Relaxed structures from a DFT study of SiCl2SiCl3 adsorbed on Si-terminated tetragonal MoSi2(112) precovered with 9.7 O per nm²

They can include metastable forms and reference structures, such as a clean host or a free molecule. Learned potentials proposed many of the starting structures, and made any amorphous part.

A slab (Cl5Mo24O12Si62), relaxed in rev-vdW-DF2 with the first 48 atoms held:
103
Lattice="12.8556 0 0 -3.222 9.6417 0 0 0 27.5" pbc="T T F"
Si 3.178 3.18 6
Si 9.606 3.18 6
Si -0.039 6.394 6
Si 6.389 6.394 6
Si 3.172 9.608 6
Si 9.6 9.608 6
Si 5.609 2.397 6.673
Si 12.036 2.397 6.673
Si 2.392 5.611 6.673
Si 8.82 5.611 6.673
Si -0.825 8.825 6.673
Si 5.603 8.825 6.673
Mo 1.581 1.583 7.321
Mo 8.009 1.583 7.321
Mo 4.793 4.797 7.321
Mo 11.22 4.797 7.321
Mo 1.576 8.011 7.321
Mo 8.004 8.011 7.321
Si 3.982 0.769 7.968
Si 10.41 0.769 7.968
Si 0.765 3.983 7.968
Si 7.193 3.983 7.968
Si 3.977 7.197 7.968
Si 10.404 7.197 7.968
Si 3.196 3.199 8.641
Si 9.624 3.199 8.641
Si -0.02 6.413 8.641
Si 6.407 6.413 8.641
Si 3.191 9.627 8.641
Si 9.619 9.627 8.641
Mo 5.597 2.385 9.289
Mo 12.024 2.385 9.289
Mo 2.38 5.599 9.289
Mo 8.808 5.599 9.289
Mo -0.836 8.813 9.289
Mo 5.591 8.813 9.289
Si 1.57 1.571 9.937
Si 7.997 1.571 9.937
Si 4.781 4.785 9.937
Si 11.209 4.785 9.937
Si 1.564 7.999 9.937
Si 7.992 7.999 9.937
Si 4 0.787 10.609
Si 10.428 0.787 10.609
Si 0.784 4.001 10.609
Si 7.212 4.001 10.609
Si 3.995 7.215 10.609
Si 10.423 7.215 10.609
Mo 3.179 3.209 11.227
Mo 6.387 6.414 11.19
Mo 9.627 3.175 11.287
Mo -0.038 6.401 11.272
Mo 3.192 9.623 11.277
Mo 9.632 9.602 11.255
Si 12.074 2.307 11.912
Si 5.575 2.456 11.947
Si 8.739 5.641 11.928
Si 5.576 8.793 11.926
Si 2.376 5.568 11.951
Si -0.824 8.807 12.053
Si 1.684 1.633 12.542
Si 4.846 4.912 12.51
Si 8.036 8.044 12.488
Si 1.609 8.1 12.546
Si 8.009 1.615 12.62
Si -1.594 4.826 12.563
Mo 7.201 4.077 13.142
Mo 10.429 0.729 13.199
Mo 4.066 0.85 13.161
Mo 0.767 3.932 13.202
Mo 10.367 7.171 13.199
Mo 3.921 7.26 13.205
Si 9.807 3.051 13.757
Si 6.229 0.569 14.287
Si 8.864 5.777 14.53
Si 2.286 5.882 14.504
Si 5.691 8.707 14.461
Si -2.848 9.162 14.489
Si -0.765 2.472 14.628
Si 2.685 3.407 14.583
Si -0.594 6.725 14.58
O 12.046 0.697 14.658
O 4.111 2.581 14.746
O 8.919 4.052 14.785
O 0.599 5.555 14.783
O 3.987 8.921 14.773
O 5.493 7.025 14.868
Si -0.22 9.352 14.944
Si 5.761 3.139 14.981
Si 6.405 5.607 15.049
O 6.395 1.694 15.537
O 2.954 4.746 15.54
O 1.507 0.142 15.556
O 0.097 7.86 15.596
O 7.805 6.227 15.739
O 5.725 4.437 16.049
Si 11.926 2.574 17.034
Cl 10.831 5.99 17.493
Cl 1.002 2.984 17.685
Cl 11.348 0.715 17.755
Cl 8.587 3.559 18.066
Si 10.558 4.068 18.229
Cl 11.103 4.076 20.202

A slab (Cl5Mo24O12Si62), relaxed in rev-vdW-DF2 with the first 48 atoms held:
103
Lattice="12.8556 0 0 -3.222 9.6417 0 0 0 27.5" pbc="T T F"
Si 3.178 3.18 6
Si 9.606 3.18 6
Si -0.039 6.394 6
Si 6.389 6.394 6
Si 3.172 9.608 6
Si 9.6 9.608 6
Si 5.609 2.397 6.673
Si 12.036 2.397 6.673
Si 2.392 5.611 6.673
Si 8.82 5.611 6.673
Si -0.825 8.825 6.673
Si 5.603 8.825 6.673
Mo 1.581 1.583 7.321
Mo 8.009 1.583 7.321
Mo 4.793 4.797 7.321
Mo 11.22 4.797 7.321
Mo 1.576 8.011 7.321
Mo 8.004 8.011 7.321
Si 3.982 0.769 7.968
Si 10.41 0.769 7.968
Si 0.765 3.983 7.968
Si 7.193 3.983 7.968
Si 3.977 7.197 7.968
Si 10.404 7.197 7.968
Si 3.196 3.199 8.641
Si 9.624 3.199 8.641
Si -0.02 6.413 8.641
Si 6.407 6.413 8.641
Si 3.191 9.627 8.641
Si 9.619 9.627 8.641
Mo 5.597 2.385 9.289
Mo 12.024 2.385 9.289
Mo 2.38 5.599 9.289
Mo 8.808 5.599 9.289
Mo -0.836 8.813 9.289
Mo 5.591 8.813 9.289
Si 1.57 1.571 9.937
Si 7.997 1.571 9.937
Si 4.781 4.785 9.937
Si 11.209 4.785 9.937
Si 1.564 7.999 9.937
Si 7.992 7.999 9.937
Si 4 0.787 10.609
Si 10.428 0.787 10.609
Si 0.784 4.001 10.609
Si 7.212 4.001 10.609
Si 3.995 7.215 10.609
Si 10.423 7.215 10.609
Mo 3.181 3.209 11.201
Mo -0.038 6.395 11.226
Mo 6.375 6.422 11.199
Mo 9.636 3.174 11.283
Mo 3.194 9.617 11.258
Mo 9.627 9.62 11.296
Si -0.779 2.328 11.91
Si 2.368 5.558 11.942
Si 8.735 5.628 11.931
Si 5.564 2.42 12.003
Si -0.807 8.773 12.012
Si 5.559 8.8 12.038
Si 1.672 1.681 12.527
Si 4.824 4.908 12.504
Si 7.998 8.023 12.47
Si 1.595 8.101 12.527
Si 8.007 1.657 12.605
Si -1.583 4.822 12.581
Mo 3.989 0.817 13.173
Mo 0.786 3.972 13.199
Mo 7.162 4.087 13.153
Mo 3.886 7.247 13.194
Mo 10.375 7.168 13.153
Mo 10.496 0.736 13.278
Si 9.781 3.101 13.775
Si 9.486 9.325 14.001
Si 5.944 0.457 14.548
Si -0.838 2.518 14.485
Si 8.845 5.822 14.538
Si 2.247 5.877 14.476
Si 5.542 8.66 14.564
Si -0.798 9.274 14.642
Si -0.754 6.741 14.748
O 4.009 2.62 14.774
Si 2.545 3.415 14.837
O 8.863 4.095 14.782
O 0.559 5.703 14.807
O 3.879 8.928 14.833
O 5.426 7.004 14.922
Si 5.68 3.143 14.988
O 0.961 0.326 15.142
Si 6.374 5.606 15.072
O 6.606 9.601 15.257
O 6.271 1.693 15.612
O 2.893 4.841 15.629
O 7.772 6.25 15.741
O -0.319 8.027 15.698
O 5.686 4.437 16.062
Si -0.488 2.142 16.805
Cl 1.554 2.609 17.231
Cl -1.649 5.575 17.418
Cl 11.979 0.321 17.678
Cl 9.127 3.02 17.946
Si 11.079 3.608 18.123
Cl 11.632 3.654 20.093

A slab (Cl5Mo24O12Si62), relaxed in rev-vdW-DF2 with the first 48 atoms held:
103
Lattice="12.8556 0 0 -3.222 9.6417 0 0 0 27.5" pbc="T T F"
Si 3.178 3.18 6
Si 9.606 3.18 6
Si -0.039 6.394 6
Si 6.389 6.394 6
Si 3.172 9.608 6
Si 9.6 9.608 6
Si 5.609 2.397 6.673
Si 12.036 2.397 6.673
Si 2.392 5.611 6.673
Si 8.82 5.611 6.673
Si -0.825 8.825 6.673
Si 5.603 8.825 6.673
Mo 1.581 1.583 7.321
Mo 8.009 1.583 7.321
Mo 4.793 4.797 7.321
Mo 11.22 4.797 7.321
Mo 1.576 8.011 7.321
Mo 8.004 8.011 7.321
Si 3.982 0.769 7.968
Si 10.41 0.769 7.968
Si 0.765 3.983 7.968
Si 7.193 3.983 7.968
Si 3.977 7.197 7.968
Si 10.404 7.197 7.968
Si 3.196 3.199 8.641
Si 9.624 3.199 8.641
Si -0.02 6.413 8.641
Si 6.407 6.413 8.641
Si 3.191 9.627 8.641
Si 9.619 9.627 8.641
Mo 5.597 2.385 9.289
Mo 12.024 2.385 9.289
Mo 2.38 5.599 9.289
Mo 8.808 5.599 9.289
Mo -0.836 8.813 9.289
Mo 5.591 8.813 9.289
Si 1.57 1.571 9.937
Si 7.997 1.571 9.937
Si 4.781 4.785 9.937
Si 11.209 4.785 9.937
Si 1.564 7.999 9.937
Si 7.992 7.999 9.937
Si 4 0.787 10.609
Si 10.428 0.787 10.609
Si 0.784 4.001 10.609
Si 7.212 4.001 10.609
Si 3.995 7.215 10.609
Si 10.423 7.215 10.609
Mo 3.181 3.208 11.191
Mo -0.027 6.403 11.209
Mo 6.379 6.419 11.181
Mo 3.18 9.625 11.229
Mo 9.646 3.179 11.324
Mo 9.625 9.61 11.299
Si 8.756 5.594 11.942
Si 12.066 2.346 11.992
Si 5.556 2.421 11.992
Si 2.389 5.576 11.959
Si -0.812 8.766 12.022
Si 5.55 8.816 11.953
Si 1.679 1.67 12.52
Si -1.537 4.832 12.506
Si 4.815 4.939 12.505
Si 8 7.996 12.457
Si 1.612 8.109 12.527
Si 7.996 1.666 12.553
Mo 7.122 4.096 13.117
Mo 3.997 0.808 13.173
Mo 0.85 3.965 13.176
Mo 10.377 7.139 13.163
Mo 3.916 7.287 13.194
Mo 10.453 0.719 13.255
Si 9.76 2.963 14.076
Si 9.398 9.24 14.074
Si 8.824 5.763 14.527
Si 2.269 5.881 14.492
Si 5.677 8.795 14.494
Si 5.968 0.482 14.564
Si -0.666 2.453 14.599
Si -0.801 9.218 14.615
O 4.03 2.639 14.746
O 8.639 4.035 14.746
O 0.563 5.671 14.769
Si -0.769 6.679 14.783
O 3.962 8.995 14.78
Si 2.554 3.404 14.887
O 5.474 7.103 14.861
Si 5.677 3.18 14.972
O 10.999 3.606 15.025
Si 6.356 5.662 15.028
O 0.954 0.26 15.128
O 6.289 1.738 15.607
O 2.865 4.838 15.673
O 7.766 6.267 15.713
O -0.31 7.99 15.691
O 5.664 4.496 16.022
Si -0.112 1.959 16.834
Cl 2.002 2.315 17.13
Cl -0.927 5.516 17.697
Cl 12.258 0.186 17.772
Cl 9.633 3.123 18.139
Si 11.645 3.526 18.236
Cl -0.58 3.369 20.184

A slab (Cl5Mo24O12Si62), relaxed in rev-vdW-DF2 with the first 48 atoms held:
103
Lattice="12.8556 0 0 -3.222 9.6417 0 0 0 27.5" pbc="T T F"
Si 3.178 3.18 6
Si 9.606 3.18 6
Si -0.039 6.394 6
Si 6.389 6.394 6
Si 3.172 9.608 6
Si 9.6 9.608 6
Si 5.609 2.397 6.673
Si 12.036 2.397 6.673
Si 2.392 5.611 6.673
Si 8.82 5.611 6.673
Si -0.825 8.825 6.673
Si 5.603 8.825 6.673
Mo 1.581 1.583 7.321
Mo 8.009 1.583 7.321
Mo 4.793 4.797 7.321
Mo 11.22 4.797 7.321
Mo 1.576 8.011 7.321
Mo 8.004 8.011 7.321
Si 3.982 0.769 7.968
Si 10.41 0.769 7.968
Si 0.765 3.983 7.968
Si 7.193 3.983 7.968
Si 3.977 7.197 7.968
Si 10.404 7.197 7.968
Si 3.196 3.199 8.641
Si 9.624 3.199 8.641
Si -0.02 6.413 8.641
Si 6.407 6.413 8.641
Si 3.191 9.627 8.641
Si 9.619 9.627 8.641
Mo 5.597 2.385 9.289
Mo 12.024 2.385 9.289
Mo 2.38 5.599 9.289
Mo 8.808 5.599 9.289
Mo -0.836 8.813 9.289
Mo 5.591 8.813 9.289
Si 1.57 1.571 9.937
Si 7.997 1.571 9.937
Si 4.781 4.785 9.937
Si 11.209 4.785 9.937
Si 1.564 7.999 9.937
Si 7.992 7.999 9.937
Si 4 0.787 10.609
Si 10.428 0.787 10.609
Si 0.784 4.001 10.609
Si 7.212 4.001 10.609
Si 3.995 7.215 10.609
Si 10.423 7.215 10.609
Mo 9.632 3.181 11.211
Mo -0.027 6.407 11.201
Mo 6.385 6.398 11.188
Mo 3.18 9.611 11.229
Mo 3.193 3.214 11.338
Mo 9.613 9.639 11.301
Si 2.35 5.621 11.939
Si -0.793 8.788 11.908
Si 5.533 8.779 11.921
Si 5.633 2.364 12.017
Si 8.802 5.612 12.005
Si 11.969 2.352 12.086
Si 8.05 1.654 12.527
Si -1.572 4.878 12.475
Si 8.029 7.966 12.47
Si 1.613 8.074 12.525
Si 1.63 1.634 12.566
Si 4.89 4.88 12.551
Mo 7.237 4.018 13.093
Mo 10.338 0.642 13.171
Mo 4.009 0.739 13.189
Mo 0.745 4.002 13.221
Mo 3.938 7.246 13.184
Mo -2.405 7.303 13.174
Si 2.997 3.476 14.079
Si 9.277 9.411 14.06
Si 6.049 0.364 14.538
Si 2.295 5.942 14.51
Si 5.754 8.67 14.458
Si -0.836 8.915 14.478
Si 10.105 2.558 14.62
Si -0.957 5.989 14.636
O 9.132 3.933 14.664
O 4.17 2.474 14.758
O 4.039 8.865 14.778
O 5.713 7.014 14.886
Si -0.018 2.498 15.014
Si 5.823 3.091 14.952
Si 6.637 5.554 15.031
O 0.665 5.704 14.967
Si 9.431 5.653 14.979
O 0.375 0.87 15.183
O 3.099 4.701 15.26
O 6.466 1.637 15.522
O 11.34 2.764 15.714
O 8.052 6.031 15.819
O 10.887 5.503 15.866
O 5.864 4.397 16.012
Si -0.642 9.023 16.908
Cl 1.163 2.889 17.23
Cl 1.295 9.633 17.382
Si 1.191 0.912 18.07
Cl -0.975 7.353 18.098
Cl 12.108 0.272 18.203
Cl 1.915 1.25 19.956

A slab (Mo24O12Si60), relaxed in rev-vdW-DF2 with the first 48 atoms held:
96
Lattice="12.8556 0 0 -3.222 9.6417 0 0 0 27.5" pbc="T T F"
Si 3.178 3.18 6
Si 9.606 3.18 6
Si -0.039 6.394 6
Si 6.389 6.394 6
Si 3.172 9.608 6
Si 9.6 9.608 6
Si 5.609 2.397 6.673
Si 12.036 2.397 6.673
Si 2.392 5.611 6.673
Si 8.82 5.611 6.673
Si -0.825 8.825 6.673
Si 5.603 8.825 6.673
Mo 1.581 1.583 7.321
Mo 8.009 1.583 7.321
Mo 4.793 4.797 7.321
Mo 11.22 4.797 7.321
Mo 1.576 8.011 7.321
Mo 8.004 8.011 7.321
Si 3.982 0.769 7.968
Si 10.41 0.769 7.968
Si 0.765 3.983 7.968
Si 7.193 3.983 7.968
Si 3.977 7.197 7.968
Si 10.404 7.197 7.968
Si 3.196 3.199 8.641
Si 9.624 3.199 8.641
Si -0.02 6.413 8.641
Si 6.407 6.413 8.641
Si 3.191 9.627 8.641
Si 9.619 9.627 8.641
Mo 5.597 2.385 9.289
Mo 12.024 2.385 9.289
Mo 2.38 5.599 9.289
Mo 8.808 5.599 9.289
Mo -0.836 8.813 9.289
Mo 5.591 8.813 9.289
Si 1.57 1.571 9.937
Si 7.997 1.571 9.937
Si 4.781 4.785 9.937
Si 11.209 4.785 9.937
Si 1.564 7.999 9.937
Si 7.992 7.999 9.937
Si 4 0.787 10.609
Si 10.428 0.787 10.609
Si 0.784 4.001 10.609
Si 7.212 4.001 10.609
Si 3.995 7.215 10.609
Si 10.423 7.215 10.609
Mo 3.181 3.211 11.23
Mo 6.386 6.415 11.188
Mo 9.621 3.181 11.305
Mo -0.038 6.399 11.255
Mo 3.188 9.622 11.273
Mo 9.639 9.608 11.292
Si 12.076 2.318 11.906
Si 5.576 2.457 11.945
Si 2.377 5.578 11.943
Si 8.74 5.643 11.939
Si 5.565 8.788 11.913
Si -0.814 8.787 12.053
Si 1.684 1.628 12.547
Si 4.838 4.913 12.512
Si 8.033 8.047 12.506
Si 1.61 8.096 12.541
Si 8.007 1.615 12.609
Si -1.599 4.835 12.552
Mo 7.186 4.084 13.136
Mo 10.395 0.711 13.185
Mo 4.067 0.839 13.153
Mo 0.796 3.944 13.167
Mo 10.362 7.173 13.215
Mo 3.915 7.255 13.2
Si 9.743 2.999 13.834
Si 6.209 0.551 14.295
Si 12.009 2.514 14.403
Si 5.673 8.699 14.44
Si -2.918 9.264 14.412
Si 2.729 3.417 14.503
Si 8.85 5.77 14.539
Si 2.272 5.864 14.495
Si -0.619 6.735 14.621
O 4.126 2.563 14.739
O 11.967 0.791 14.765
O 8.86 4.047 14.811
O 0.582 5.577 14.786
O 3.977 8.912 14.774
O 5.486 7.026 14.865
Si -0.273 9.349 14.912
Si 5.767 3.134 14.976
Si 6.396 5.606 15.049
O 1.468 0.196 15.489
O 6.405 1.688 15.526
O 2.939 4.715 15.532
O 0.044 7.885 15.636
O 7.791 6.232 15.744
O 5.722 4.43 16.046
